Relaxed structures: RhTi on amorphous Al2O3

The learned potential PET-MAD made the oxide and the electrode by melting and quenching. DFT then relaxed the atoms toward forces of 0.1 eV/Å.

A periodic stack of oxide and electrode (Al58O87Rh39Ti38), relaxed in r2SCAN:
222
Lattice="10.5 0 0 0 10.5 0 0 0 27.6322" pbc="T T T"
O 8.371 2.231 0.148
O 0.314 6.487 0.246
Al 1.136 2.82 0.431
O 8.545 5.58 0.422
O 8.324 8.115 0.436
O 5.928 6.529 0.522
Al 7.912 9.952 0.485
O 3.863 10.039 0.564
O 2.882 2.37 0.701
Al 4.224 1.179 0.815
O 10.215 3.776 1.039
O 1.331 9.229 1.061
Al 4.608 5.55 1.17
O 0.493 1.28 1.428
O 2.99 6.142 1.441
Al 6.946 7.615 1.426
O 6.446 9.242 1.538
Al 9.982 5.434 1.613
Al 8.649 2.172 1.914
O 8.076 0.465 1.996
O 5.274 1.254 2.239
O 7.296 3.29 2.487
O 5.3 4.899 2.619
O 0.664 6.038 2.845
Al 1.622 9.346 2.767
Al 6.448 10.451 2.81
Al 2.338 6.327 3.043
Al 7.201 5.009 3.113
O 6.957 6.903 3.057
Al 0.512 1.102 3.201
O 8.951 5.288 3.178
Al 5.929 2.479 3.321
O 2.269 0.375 3.409
O 9.704 2.318 3.389
O 0.018 9.84 3.465
O 2.383 7.991 3.705
O 2.917 5.112 4.147
O 5.747 9.316 4.141
O 6.802 1.186 4.198
Al 4.752 4.897 4.337
Al 10.133 5.953 4.312
O 4.724 3.092 4.468
Al 6.214 7.62 4.509
O 6.672 4.651 4.777
O 0.903 1.744 5.046
Al 10.095 2.93 5.02
O 4.862 6.576 4.974
O 10.222 7.466 5.105
Al 10.26 9.188 5.082
Al 2.218 0.612 5.184
O 0.364 4.566 5.268
Al 2.465 8.131 5.536
Al 7.77 0.971 5.625
Al 5.07 10.023 5.664
O 3.88 0.876 5.751
Al 2.124 4.886 5.755
O 1.444 9.57 5.769
O 8.909 10.068 5.801
O 8.536 2.585 5.853
O 7.092 7.774 6.045
Al 4.354 2.594 6.158
O 4.049 8.663 6.181
Al 7.253 3.888 6.259
O 2.529 6.562 6.39
O 3.117 3.734 6.529
O 6.549 10.467 6.522
Al 4.416 6.908 6.832
O 5.98 2.782 6.929
Al 7.81 9.168 6.999
O 8.242 5.043 7.106
O 5.708 5.822 7.335
Al 7.368 6.542 7.462
O 8.57 7.841 7.994
Rh 1.323 7.578 8.814
Ti 6.178 2.126 8.853
Rh 8.222 3.946 8.986
Rh 4.625 8.718 9.011
Ti 1.936 9.87 9.009
Rh 9.567 0.64 9.102
Rh 6.828 10.362 9.078
Rh 3.992 0.788 9.236
Ti 9.561 8.706 9.386
Rh 1.574 2.011 9.463
Rh 3.798 3.928 9.546
Rh 5.705 5.995 9.602
Ti 10.286 3.681 9.881
Ti 3.359 7.077 10.074
Ti 6.237 8.091 10.79
Rh 6.208 3.373 10.893
Ti 7.999 5.448 10.851
Rh 0.115 6.216 10.894
Ti 2.177 4.71 10.994
Ti 0.423 0.652 11.146
Ti 8.052 0.358 11.159
Ti 3.562 2.209 11.201
Rh 1.248 8.793 11.312
Rh 5.704 0.599 11.456
Ti 3.61 9.578 11.477
Rh 8.713 2.963 11.678
Rh 8.869 8.508 11.667
Ti 4.991 5.373 11.936
Rh 1.043 2.767 12.188
Ti 2.412 6.707 12.669
Rh 7.4 6.594 12.926
Ti 10.044 4.908 12.956
Rh 4.75 7.846 13.025
Rh 4.948 2.732 13.166
Rh 0.098 7.334 13.391
Ti 6.867 9.232 13.395
Ti 7.272 3.957 13.647
Rh 4.408 0.042 13.663
Rh 7.174 1.337 13.685
Ti 10.09 9.798 13.704
Ti 9.524 2.051 13.869
Ti 3.046 4.126 13.896
Ti 2.146 1.23 13.995
Ti 2.407 8.696 14.29
Rh 0.946 3.461 14.847
Ti 5.996 6.383 14.899
Rh 3.489 6.456 15.116
Ti 8.792 7.11 15.14
Rh 8.187 9.883 15.329
Ti 5.138 1.529 15.439
Rh 5.205 4.22 15.414
Ti 0.99 5.966 15.506
Rh 9.028 4.521 15.595
Rh 0.165 0.878 15.79
Ti 5.179 8.976 15.921
Rh 0.323 8.461 15.966
Rh 2.96 10.163 16.146
Ti 8.042 2.142 16.324
Rh 2.742 2.31 16.596
Rh 7.31 7.809 17.012
Ti 3.169 4.653 17.054
Ti 0.336 3.431 17.246
Ti 7.172 5.025 17.189
Ti 2.546 7.802 17.252
Rh 6.566 0.142 17.533
Rh 4.993 6.428 17.534
Rh 5.451 2.844 17.626
Ti 9.078 9.628 17.619
Ti 1.294 0.357 17.899
Ti 9.576 6.57 18.033
Ti 4.316 0.473 18.113
Rh 9.239 1.476 18.288
Rh 1.37 5.665 18.303
Rh 8.945 4.17 18.661
Rh 0.511 8.668 18.706
Ti 6.12 8.403 18.935
Ti 7.002 2.426 19.292
Al 5.744 5.291 19.764
O 9.265 7.068 20.2
O 1.536 5.634 20.369
O 7.161 9.152 20.618
O 4.39 4.385 20.7
O 6.153 6.939 20.662
O 5.97 1.656 20.812
O 6.811 4.111 20.795
Al 0.121 6.353 21.101
Al 8.683 3.901 21.222
Al 2.934 5.14 21.247
Al 7.901 7.642 21.202
Al 6.406 0.026 21.446
Al 5.389 3.206 21.686
O 3.482 6.753 21.93
Al 4.965 7.758 21.858
O 4.792 9.591 21.974
O 9.964 4.973 22.065
O 0.762 7.466 22.326
O 8.472 2.877 22.566
O 2.273 4.202 22.611
O 4.174 2.017 22.705
O 7.211 0.367 22.883
O 8.498 7.422 22.892
Al 3.978 0.213 23.128
O 5.903 7.213 23.233
O 5.473 4.008 23.345
Al 2.267 6.923 23.313
Al 0.599 4.516 23.383
O 2.289 0.62 23.588
Al 2.526 2.577 23.606
Al 7.937 1.704 23.661
Al 10.113 7.403 23.837
Al 5.306 5.653 23.944
O 0.821 2.897 24.032
O 2.69 8.48 24.146
O 0.891 6.061 24.24
Al 5.102 2.349 24.395
Al 7.411 7.429 24.402
O 10.432 9.136 24.39
O 3.689 6.154 24.457
O 4.91 0.458 24.592
Al 1.572 9.81 24.572
O 9.239 1.106 24.736
O 6.771 2.207 24.948
O 7.499 9.139 24.967
O 3.538 2.922 25.085
O 6.48 6.062 25.244
Al 9.076 9.929 25.293
Al 10.268 2.429 25.354
O 9.043 7.096 25.367
Al 3.729 7.637 25.381
Al 5.981 9.925 25.584
O 9.549 3.923 25.753
O 5.039 8.534 25.889
O 1.715 9.971 26.311
O 0.687 1.788 26.675
Al 6.793 2.119 26.8
Al 6.172 5.384 26.802
O 2.721 7.427 26.811
O 6.84 0.263 26.895
Al 3.558 3.308 26.869
O 6.991 3.923 26.898
O 9.461 10.072 27.036
O 5.02 2.138 27.149
O 1.962 4.279 27.136
Al 9.27 6.953 27.114
O 4.502 4.811 27.201
Al 8.751 3.928 27.279
Al 1.953 5.986 27.518
Al 2.658 9.082 27.521
Al 0.538 0.185 27.589

A periodic stack of oxide and electrode (Al58O87Rh39Ti38), relaxed in r2SCAN:
222
Lattice="10.5 0 0 0 10.5 0 0 0 26.9739" pbc="T T T"
O 7.141 2.344 0.189
O 2.299 1.484 0.275
O 6.798 7.427 0.462
Al 8.218 1.021 0.696
O 2.133 9.528 0.787
Al 2.043 7.712 0.878
Al 0.252 9.751 0.863
O 5.072 3.439 0.997
Al 6.869 4.042 1.062
O 3.98 7.679 1.086
O 0.226 2.99 1.175
Al 1.343 4.509 1.339
O 0.287 8.097 1.596
Al 2.337 0.543 1.747
O 1.975 6.26 1.946
O 10.256 5.163 2.037
O 6.468 5.45 2.212
Al 7.1 7.078 2.229
O 8.516 0.534 2.31
O 0.71 0.288 2.432
Al 4.043 3.118 2.398
O 7.843 3.528 2.446
Al 9.585 3.582 2.369
O 2.526 3.96 2.597
Al 10.458 6.771 2.7
O 3.574 1.355 2.837
Al 4.241 7.789 2.836
O 8.667 7.165 3.082
O 5.969 8.18 3.064
Al 9.819 0.83 3.409
Al 2.385 5.421 3.658
O 3.516 9.195 3.712
O 9.896 2.583 3.793
O 4.992 3.716 3.794
Al 6.785 4.406 3.787
O 3.87 6.421 3.979
O 0.98 6.398 4.202
Al 4.045 0.5 4.348
O 5.817 0.197 4.596
O 8.934 5.045 4.684
Al 6.178 8.971 4.669
O 6.649 5.996 4.786
Al 8.35 6.723 4.856
O 7.269 3.019 5.017
O 9.608 0.155 5.058
Al 9.033 3.41 5.141
O 2.34 4.117 5.18
O 7.679 8.487 5.314
Al 4.061 3.666 5.373
Al 5.056 6.338 5.445
Al 3.263 8.743 5.487
Al 6.367 1.622 5.629
O 4.941 8.117 5.676
O 4.551 1.996 5.752
O 9.78 7.517 5.792
O 3.139 10.466 5.808
Al 0.799 6.681 5.938
Al 9.178 9.144 5.954
O 10.049 2.709 6.418
O 4.67 4.931 6.369
O 2.22 7.68 6.389
Al 1.248 3.626 6.644
Al 9.396 1.082 6.709
O 7.57 0.979 6.753
O 0.489 5.265 6.927
Al 3.441 1.036 7.281
O 2.07 2.196 7.324
O 9.707 9.985 7.437
Rh 3.002 5.048 8.215
Ti 2.916 7.593 8.403
Ti 7.048 0.62 8.688
Ti 0.549 5.465 8.954
Ti 5.042 3.969 9.121
Rh 7.139 8.534 9.126
Rh 4.805 1.365 9.319
Rh 2.781 9.937 9.281
Ti 2.208 2.701 9.394
Ti 7.452 5.758 9.391
Ti 9.561 9.52 9.357
Rh 7.265 2.995 9.475
Rh 5.062 6.678 9.453
Rh 1.038 7.832 9.931
Ti 4.928 9.194 10.023
Rh 9.423 4.243 10.201
Ti 2.993 5.483 10.62
Rh 9.085 7.098 10.562
Rh 0.746 0.153 10.807
Ti 9.273 1.71 10.932
Rh 7.442 10.353 11.199
Ti 6.207 2.086 11.434
Rh 3.786 3.104 11.406
Ti 3.297 0.702 11.489
Rh 5.764 4.969 11.492
Rh 1.144 3.714 11.59
Ti 7.064 7.815 11.687
Ti 2.405 8.356 11.891
Ti 0.457 6.087 11.964
Rh 4.558 7.366 11.981
Ti 8.047 4.95 12.106
Ti 9.871 9.179 12.385
Rh 0.098 1.24 13.068
Ti 2.929 5.656 13.443
Ti 5.162 9.563 13.414
Rh 7.114 3.116 13.51
Rh 8.784 6.881 13.482
Ti 7.798 0.731 13.578
Rh 4.806 1.421 13.628
Ti 9.737 3.283 13.642
Ti 2.33 2.654 13.662
Rh 2.334 10.354 13.702
Rh 4.623 4.094 13.884
Ti 5.987 6.267 14.015
Rh 0.858 7.7 13.982
Rh 0.672 5.012 14.509
Rh 3.569 7.933 14.495
Rh 9.717 9.854 14.814
Ti 7.626 8.55 14.869
Rh 8.258 4.906 15.334
Rh 8.592 2.093 15.621
Ti 0.6 1.342 15.687
Rh 6.156 0.105 15.829
Ti 3.59 0.875 15.87
Ti 5.884 3.216 15.892
Ti 1.602 9.068 15.915
Rh 2.703 3.566 15.994
Rh 4.586 5.711 16.009
Ti 2.114 6.218 16.208
Ti 9.668 7.033 16.195
Ti 4.976 8.373 16.362
Ti 10.251 4.057 16.77
Ti 6.914 5.98 17.011
Rh 9.709 9.515 17.479
Rh 1.893 0.139 17.677
Rh 4.547 2.193 17.69
Ti 7.418 1.23 17.779
Rh 10.126 1.694 17.913
Rh 7.954 3.504 17.924
Ti 7.662 8.513 17.931
Rh 2.401 7.895 17.964
Ti 1.882 2.659 18.23
Ti 4.26 4.656 18.236
Rh 1.488 5.189 18.208
Rh 9.13 6.023 18.428
Rh 5.013 7.052 18.399
Ti 0.112 7.899 19.006
Al 3.73 10.245 19.233
O 7.317 0.674 19.675
O 4.482 1.405 19.898
O 7.619 8.573 19.859
O 2.237 10.127 20.107
O 2.037 2.636 20.213
Al 8.951 2.603 20.227
O 4.667 4.23 20.211
Al 8.673 10.033 20.2
O 9.929 1.006 20.345
O 4.944 9.571 20.419
Al 7.629 6.876 20.524
Al 5.865 0.583 20.627
Al 3.743 2.783 20.71
O 5.602 6.93 20.839
Al 0.752 10.439 20.82
O 9.859 4.048 20.874
O 10.241 8.895 20.857
Al 1.035 3.741 21.204
O 7.364 5.142 21.305
Al 5.624 5.224 21.294
Al 4.755 8.29 21.572
O 2.231 4.89 21.663
O 8.348 2.501 22.015
O 8.367 10.129 22.02
O 6.096 1.276 22.167
O 8.167 7.409 22.225
Al 8.563 4.271 22.342
O 3.942 2.829 22.501
O 3.287 8.476 22.621
Al 9.366 8.694 22.584
O 1.054 10.478 22.6
O 0.854 2.812 22.806
Al 3.337 4.478 22.896
Al 7.814 1.06 22.98
O 4.95 5.245 22.979
O 5.676 8.697 23.048
Al 1.783 9.04 23.356
O 9.822 4.932 23.494
Al 0.471 1.304 23.615
Al 5.144 1.86 23.569
Al 7.13 7.885 23.587
O 0.337 8.069 23.629
O 7.512 4.275 23.984
O 4.083 0.557 24.129
O 9.347 0.855 24.148
Al 0.721 4.056 24.052
Al 4.235 9.249 24.063
O 2.313 4.817 24.298
O 8.393 8.861 24.324
O 6.653 1.005 24.46
Al 5.902 4.955 24.517
O 6.726 6.647 24.787
O 2.577 9.388 24.911
O 1.457 1.461 25.047
O 5.183 3.267 24.951
Al 8.899 4.579 25.101
Al 0.186 7.54 25.371
O 10.287 3.467 25.481
Al 9.058 10.135 25.459
O 5.206 8.884 25.593
Al 2.938 0.594 25.673
O 9.402 6.353 25.702
O 4.499 5.975 25.834
Al 6.085 10.443 25.759
Al 2.775 5.506 25.864
Al 7.754 6.587 26.231
O 1.72 6.97 26.185
O 10.265 9.027 26.202
O 4.751 0.861 26.538
Al 5.446 2.466 26.527
Al 0.7 2.231 26.595
O 7.595 4.852 26.587
O 7.618 10.225 26.591
Al 5.096 7.458 26.668
O 2.128 4.254 26.819
O 9.903 0.809 26.924

A periodic stack of oxide and electrode (Al58O87Rh39Ti38), relaxed in r2SCAN:
222
Lattice="10.5 0 0 0 10.5 0 0 0 27.5555" pbc="T T T"
O 8.447 8.686 0.051
O 6.3 0.379 0.219
O 0.798 1.242 0.294
O 5.827 7.738 0.39
O 8.459 2.355 0.518
Al 6.523 6.159 0.55
Al 6.768 9.185 0.632
Al 9.501 7.449 0.753
Al 2.43 1.499 1.06
Al 9.974 1.937 1.283
O 5.017 5.258 1.303
Al 3.461 6.259 1.292
Al 1.976 8.963 1.414
O 8.074 6.576 1.547
Al 7.231 1.211 1.689
O 0.498 7.934 1.694
O 3.075 2.89 1.885
O 6.026 2.432 2.052
O 2.258 0.067 2.205
Al 4.757 3.563 2.191
O 2.168 5.423 2.233
O 3.205 7.874 2.19
O 7.033 9.84 2.281
O 8.949 1.124 2.539
O 0.507 2.633 2.631
Al 1.088 6.644 2.932
Al 8.303 6.185 3.218
Al 2.191 3.618 3.314
O 10.054 5.915 3.295
O 4.037 4.111 3.72
Al 10.011 1.619 3.841
O 8.016 4.543 3.788
Al 6.919 9.191 3.917
Al 2.138 0.37 3.975
Al 3.547 8.046 4.01
O 5.404 8.255 4.102
O 7.923 7.597 4.216
O 1.647 7.582 4.305
O 2.499 2.026 4.422
O 0.42 0.224 4.533
Al 9.917 4.557 4.486
O 1.267 4.54 4.687
O 3.208 9.7 4.71
O 9.76 2.854 5.005
O 3.876 6.59 5.065
O 7.307 10.416 5.065
Al 4.348 4.914 5.194
Al 7.454 4.34 5.495
O 5.14 1.773 5.619
O 6.003 5.35 5.557
Al 5.484 7.274 5.619
Al 3.517 2.089 5.887
O 8.934 5.475 5.86
Al 8.437 7.229 5.941
Al 1.082 7.565 5.994
O 9.883 8.225 6.038
Al 6.667 1.179 6.102
Al 10.485 9.944 6.133
O 7.632 2.736 6.209
O 3.43 3.889 6.401
Al 1.653 4.491 6.479
O 1.543 9.149 6.646
Al 3.262 9.663 6.568
O 6.901 7.591 6.712
O 4.604 8.532 6.731
Al 9.54 2.57 6.832
O 9.587 0.696 6.953
O 2.924 0.854 7.034
O 1.532 6.2 6.968
O 0.721 3.173 7.076
O 6.661 0.529 7.85
Al 5.7 8.03 8.102
Ti 4.008 3.881 8.55
Ti 8.411 0.777 8.583
Ti 2.297 0.736 8.993
Ti 2.2 6.196 8.975
Rh 1.544 3.582 9.074
Rh 8.801 3.45 9.16
Rh 9.729 6.306 9.181
Rh 6.196 2.899 9.33
Rh 4.736 6.035 9.389
Ti 5.574 0.278 9.628
Ti 7.332 5.547 9.581
Rh 3.589 8.793 9.645
Rh 10.494 1.594 10.147
Rh 0.865 9.572 10.272
Rh 3.73 2.004 10.362
Rh 6.384 8.127 10.405
Rh 8.377 10.163 10.617
Ti 0.044 4.757 10.734
Rh 2.945 4.619 11.124
Rh 1.435 7.029 11.061
Ti 9.181 7.719 11.079
Ti 7.955 2.166 11.168
Ti 5.413 4.051 11.252
Ti 3.936 7.062 11.517
Ti 1.62 2.446 11.615
Ti 2.887 10.041 11.641
Rh 8.047 4.697 11.745
Rh 5.684 1.285 12.048
Ti 10.301 0.289 12.342
Ti 6.63 6.527 12.42
Ti 6.499 9.408 12.422
Rh 9.907 2.987 12.894
Rh 9.964 6.028 13.003
Ti 1.786 5.225 13.221
Rh 0.419 8.589 13.15
Ti 3.878 2.523 13.324
Rh 4.542 5.3 13.413
Rh 8.067 0.746 13.456
Ti 6.954 3.323 13.598
Rh 2.883 7.925 13.565
Rh 8.346 8.309 13.71
Rh 2.005 0.163 14.007
Ti 4.325 9.779 14.426
Ti 1.08 2.343 14.49
Rh 5.768 7.612 14.645
Ti 8.004 5.972 14.758
Rh 5.75 1.418 14.986
Ti 0.397 7.038 15.199
Rh 2.63 4.16 15.251
Rh 10.195 4.426 15.339
Ti 10.175 9.802 15.291
Ti 8.902 1.861 15.502
Ti 7.151 9.722 15.453
Ti 3.519 6.736 15.576
Ti 5.071 3.89 15.753
Rh 7.534 3.898 15.974
Ti 3.343 1.367 16.075
Rh 1.948 8.957 16.429
Rh 8.598 7.81 16.58
Rh 0.827 0.985 16.926
Rh 4.691 9.05 17.006
Ti 6.073 6.37 17.101
Ti 1.239 3.624 17.206
Ti 6.374 1.554 17.347
Rh 1.292 6.236 17.297
Rh 8.563 0.058 17.414
Ti 9.188 5.373 17.455
Rh 3.826 5.14 17.59
Rh 9.17 2.806 17.988
Ti 0.044 8.266 18.069
Rh 3.296 2.452 18.163
Rh 6.008 3.662 18.166
Ti 6.855 8.932 18.183
Ti 2.874 10.365 18.393
Ti 3.339 7.253 18.456
Rh 7.487 6.77 18.91
Ti 0.419 1.71 19.215
Al 8.437 10.373 20.069
Al 8.074 2.823 20.181
O 0.127 8.44 20.19
O 2.662 9.683 20.259
O 10.06 0.511 20.442
O 3.351 6.941 20.482
O 6.784 3.963 20.719
O 7.382 1.145 20.83
O 4.697 1.674 20.764
O 1.225 2.589 20.796
Al 0.946 9.935 20.763
O 6.916 6.533 20.948
O 5.419 9.19 20.931
Al 2.956 2.23 20.979
O 3.599 3.955 20.982
Al 3.714 8.565 21.124
Al 5.255 3.342 21.15
Al 5.814 0.454 21.335
O 9.078 3.767 21.456
Al 2.986 5.507 21.527
Al 9.62 7.922 21.53
O 8.222 9.015 21.474
Al 6.681 8.104 21.607
Al 7.78 5.143 21.772
Al 0.275 3.587 21.851
O 1.254 5.159 22.067
O 9.205 6.293 22.11
O 1.118 10.296 22.478
O 2.998 1.738 22.798
O 3.246 8.365 22.811
O 5.439 3.159 22.901
O 0.366 7.894 22.887
O 5.5 0.331 23.036
O 3.971 5.743 22.988
Al 0.192 6.171 23.079
O 6.05 7.9 23.28
O 0.421 2.777 23.42
O 7.014 5.192 23.423
Al 1.521 1.177 23.615
Al 1.675 8.883 23.602
Al 4.569 1.839 23.755
Al 4.329 7.292 23.889
Al 5.107 4.594 23.963
Al 6.849 6.675 24.365
Al 5.593 9.849 24.559
O 0.075 5.463 24.672
O 4.006 3.359 24.828
O 1.96 10.213 24.75
O 5.289 6.105 25.02
O 1.952 7.465 25.021
Al 0.344 3.534 25.061
O 4.827 0.816 25.246
O 8.359 7.141 25.178
O 4.383 8.607 25.186
O 7.111 9.561 25.285
O 1.38 1.947 25.435
Al 8.6 8.954 25.817
O 10.063 9.855 25.81
O 9.261 3.784 25.852
Al 9.088 5.641 25.922
Al 2.818 2.944 26.002
O 1.698 4.328 26.149
Al 1.387 6.114 26.145
Al 1.028 0.17 26.245
Al 3.014 8.285 26.219
O 6.262 2.871 26.415
Al 5.332 1.486 26.774
Al 7.8 3.414 26.834
O 7.569 5.228 26.971
O 10.282 6.422 27.053
O 3.537 1.837 27.23
O 2.777 6.77 27.268
O 2.176 9.462 27.282

A periodic stack of oxide and electrode (Al58O87Rh39Ti38), relaxed in r2SCAN:
222
Lattice="10.5 0 0 0 10.5 0 0 0 27.2141" pbc="T T T"
O 7.961 2.996 0.17
O 8.941 5.618 0.231
O 8.485 0.284 0.276
Al 4.897 5.207 0.303
O 5.33 3.443 0.532
O 3.64 8.496 0.516
O 5.886 6.577 0.665
O 3.157 5.17 0.762
Al 7.695 6.852 0.793
Al 5.446 8.396 1.08
O 4.34 0.859 1.225
Al 2.009 7.864 1.17
O 0.565 6.672 1.308
Al 2.632 0.259 1.468
Al 6.805 3.05 1.536
O 7.266 8.46 1.537
Al 0.404 2.622 1.558
Al 8.484 0.625 1.969
O 1.937 1.82 1.982
O 6.86 1.359 2.144
O 0.665 4.293 2.085
O 1.583 9.443 2.119
Al 2.263 5.192 2.28
O 8.273 6.399 2.517
O 9.666 1.85 2.58
O 5.156 9.319 2.646
Al 10.083 6.002 2.729
O 2.631 6.896 2.715
O 9.18 9.774 2.74
O 6.855 4.17 2.775
Al 5.385 0.592 2.873
Al 8.263 8.25 3.037
O 3.237 4.137 3.338
Al 2.682 2.464 3.502
Al 0.365 9.249 3.53
O 5.41 6.606 3.601
O 9.922 7.703 3.559
O 4.049 1.426 3.703
Al 6.722 5.453 3.935
Al 5.505 8.276 4.054
Al 10.141 1.538 4.304
O 0.313 5.613 4.38
Al 2.857 7.353 4.443
O 1.27 2.163 4.481
O 7.206 8.463 4.472
O 6.099 0.606 4.614
O 1.412 8.278 4.762
O 10.421 10.393 4.821
Al 4.062 4.517 4.971
O 4.069 8.519 5.045
O 8.826 2.17 5.319
O 5.765 4.589 5.317
O 7.814 5.983 5.329
Al 10.49 7.268 5.262
O 2.883 5.784 5.378
Al 4.616 1.498 5.5
Al 7.337 1.184 5.742
O 3.474 2.979 5.662
Al 1.25 5.156 5.846
Al 7.708 7.661 6.049
O 3.108 0.579 6.099
O 9.371 8.336 6.104
Al 1.909 2.032 6.232
O 0.884 3.617 6.515
O 6.03 2.05 6.595
Al 3.645 9.441 6.571
Al 9.962 10.053 6.644
Al 6.9 5.094 6.749
O 8.187 0.065 6.806
Al 9.752 2.844 6.824
O 0.568 6.464 6.781
O 0.305 1.266 6.864
O 8.421 4.008 7.237
O 2.599 8.183 7.372
Rh 6.417 7.362 8.142
Ti 0.975 7.54 8.35
Ti 7.672 9.584 8.426
Ti 5.911 1.942 8.504
Rh 5.215 9.916 8.457
Ti 4.013 7.582 8.567
Rh 4.99 4.629 8.726
Rh 0.128 1.728 9.048
Rh 3.557 2.031 9.094
Ti 8.821 4.096 9.131
Rh 2.312 10.055 9.233
Rh 10.178 9.487 9.346
Rh 8.576 6.723 9.455
Rh 0.481 5.432 9.747
Ti 2.08 3.671 10.165
Ti 6.127 5.787 10.254
Rh 3.095 6.229 10.277
Ti 4.232 0.166 10.617
Rh 6.692 0.354 10.647
Rh 7.285 3.113 10.601
Ti 9.024 1.04 10.75
Rh 5.21 8.281 10.78
Ti 4.855 3.063 11.019
Ti 1.327 0.945 11.148
Ti 8.016 8.54 11.117
Rh 10.421 7.495 11.187
Ti 2.308 8.516 11.16
Rh 10.204 3.248 11.273
Ti 8.696 5.549 11.722
Ti 1.227 5.602 12.201
Rh 10.454 9.796 12.331
Rh 3.338 4.382 12.407
Rh 3.293 1.489 12.587
Rh 6.245 4.68 12.656
Ti 4.251 6.775 12.672
Rh 6.942 7.269 12.872
Rh 5.943 1.662 13.089
Ti 8.054 2.857 13.055
Ti 5.135 9.699 13.134
Rh 7.794 10.144 13.27
Rh 10.169 1.675 13.506
Rh 1.771 7.736 13.498
Rh 9.942 4.529 13.641
Ti 9.661 7.541 13.608
Ti 1.815 3.053 13.949
Ti 1.907 10.285 13.861
Ti 4.745 3.521 14.418
Ti 7.885 5.46 14.87
Rh 5.413 6.13 14.944
Rh 3.999 8.53 14.905
Ti 3.003 5.687 15.011
Ti 6.97 8.503 15.005
Ti 9.621 10.248 15.14
Ti 3.925 1.04 15.315
Ti 6.985 1.296 15.405
Ti 9.627 2.974 15.627
Rh 1.223 1.356 15.844
Rh 0.813 5.414 15.765
Rh 9.25 7.648 15.985
Ti 1.38 7.934 16.008
Rh 5.624 10.125 16.575
Ti 2.699 3.255 16.687
Ti 5.597 4.718 17.005
Rh 2.775 9.938 16.989
Rh 5.118 2.351 17.187
Rh 7.886 3.838 17.194
Rh 7.002 6.706 17.193
Ti 4.86 7.908 17.191
Rh 0.129 9.533 17.326
Rh 8.931 1.182 17.373
Ti 9.589 5.841 17.534
Ti 7.966 9.291 17.562
Rh 0.143 3.388 17.687
Ti 0.802 1.124 18.392
Ti 4.069 0.375 18.601
Ti 7.014 1.308 18.84
Rh 6.074 9.487 19.155
O 9.749 5.957 19.421
Al 9.07 4.219 19.599
O 2.988 0.623 20.299
O 0.298 0.719 20.298
O 7.585 4.389 20.605
O 7.742 1.841 20.7
Al 10.375 7.104 20.663
O 1.474 8.306 20.821
Al 1.521 10.049 20.787
O 10.139 3.375 20.933
Al 9.502 1.679 21.009
O 9.303 8.473 20.951
O 1.31 5.953 21.236
O 4.971 3.05 21.253
Al 3.581 1.905 21.354
O 6.683 7.283 21.604
Al 6.741 3.128 21.669
Al 0.952 4.299 21.721
Al 7.576 5.729 21.722
O 2.533 3.364 21.763
O 9.308 6.028 21.971
Al 2.337 7.227 22.016
Al 8.036 8.47 22.114
Al 4.059 4.267 22.236
O 3.888 6.021 22.264
O 3.817 8.462 22.34
Al 5.18 7.304 22.582
O 1.71 10.427 22.573
O 7.166 9.846 22.661
O 9.5 1.106 22.762
O 6.496 4.753 22.779
O 4.087 1.018 22.883
O 6.698 2.08 23.247
Al 3.351 9.937 23.169
Al 7.823 0.71 23.437
O 0.521 4.713 23.383
Al 10.128 6.454 23.522
Al 0.507 0.72 23.619
O 1.201 7.518 23.582
O 8.624 7.701 23.638
O 4.515 3.668 23.871
Al 5.084 1.978 24.026
O 5.88 6.928 24.169
O 1.091 2.175 24.51
Al 5.589 5.119 24.46
Al 0.287 3.771 24.794
O 3.212 9.299 24.824
Al 7.697 6.915 24.927
Al 1.48 8.641 25.024
O 0.648 10.244 25.064
O 8.025 0.5 25.196
O 9.557 6.024 25.163
O 9.203 3.186 25.283
O 7.047 5.205 25.501
O 4.833 1.227 25.614
O 4.308 5.179 25.821
Al 1.485 1.381 26.103
O 1.06 4.779 26.101
Al 8.372 4.399 26.288
Al 8.855 1.7 26.409
Al 2.75 4.484 26.388
O 7.91 7.928 26.363
Al 4.025 9.786 26.378
O 2.791 2.729 26.549
O 1.237 7.702 26.485
Al 7.513 9.685 26.477
Al 0.075 6.267 26.744
O 5.751 9.457 26.781
O 2.492 0.181 26.91
O 0.104 1.925 27.13
Al 4.356 2.063 27.114
